Relaxed crystal structures

NbS2ICl (P-1), relaxed in r2SCAN+rVV10:
{"group": "P-1", "cell": {"a": 6.447, "b": 6.787, "c": 7.453, "alpha": 84.45, "beta": 110.78, "gamma": 61.07}, "sites": [["Nb", "2i", 0.1379, 0.113, 0.0004], ["S", "2i", 0.2178, 0.8513, 0.3095], ["S", "2i", 0.3495, 0.6763, 0.13], ["Cl", "2i", 0.3856, 0.9784, 0.7858], ["I", "2i", 1.0409, 0.4171, 0.2585]]}

LiNbI2Cl6 (P2/m), relaxed in r2SCAN+rVV10:
{"group": "P2/m", "cell": {"a": 6.019, "b": 8.213, "c": 6.232, "beta": 110.03}, "sites": [["Li", "1a", 0, 0, 0], ["Nb", "1g", 0.5, 0, 0.5], ["I", "2n", 0.2972, 0.5, 0.8231], ["Cl", "2m", 0.2786, 0, 0.7452], ["Cl", "4o", 0.2482, 0.2044, 0.2741]]}

NbS2ICl (C2/m), relaxed in r2SCAN+rVV10:
{"group": "C2/m", "cell": {"a": 6.401, "b": 13.294, "c": 6.417, "beta": 110.87}, "sites": [["Nb", "4i", 0.1914, 0, 0.6927], ["S", "8j", 0.0963, 0.1351, 0.4061], ["I", "4g", 0, 0.3568, 0], ["Cl", "2a", 0, 0, 0], ["Cl", "2d", 0, 0.5, 0.5]]}

NbSe2I2 (P-1), relaxed in r2SCAN+rVV10:
{"group": "P-1", "cell": {"a": 7.182, "b": 7.012, "c": 7.81, "alpha": 66.74, "beta": 67.89, "gamma": 59.36}, "sites": [["Nb", "2i", 0.1194, 0.2579, 0.0014], ["Se", "2i", 0.0676, 0.5924, 0.6863], ["Se", "2i", 0.2439, 0.4613, 0.126], ["I", "2i", 0.1788, 0.9772, 0.7643], ["I", "2i", 0.419, 0.832, 0.2356]]}

NbVS4Br4 (C2), relaxed in r2SCAN+rVV10:
{"group": "C2", "cell": {"a": 6.533, "b": 11.192, "c": 6.884, "beta": 110.66}, "sites": [["Nb", "2a", 0, 0.1265, 0], ["V", "2a", 0, 0.8769, 0], ["S", "4c", 0.1371, 0.9953, 0.308], ["S", "4c", 0.3208, 0.9946, 0.1289], ["Br", "4c", 0.7644, 0.205, 0.2325], ["Br", "4c", 0.7718, 0.7971, 0.2346]]}
